Relaxed structures from a DFT study of gaseous CrOCl2; name: dichlorooxochromium

They can include metastable forms and fragments. An ion may have rearranged or come apart. Learned potentials proposed many of the starting structures.

The cation of CrOCl2 (2 Cl, 1 Cr and 1 O atoms, charge +1, doublet), relaxed in ωB97X-D3(BJ):
4
pbc="F F F"
Cr -0.108 0.368 0.106
O 0.272 0.945 -1.221
Cl 1.489 -0.362 1.135
Cl -1.653 -0.951 -0.02

The anion of CrOCl2 (2 Cl, 1 Cr and 1 O atoms, charge -1, quartet), relaxed in ωB97X-D3(BJ):
4
pbc="F F F"
Cr 0.039 0.082 -0.133
O 0.436 0.904 -1.453
Cl 1.658 -0.508 1.351
Cl -2.133 -0.479 0.235
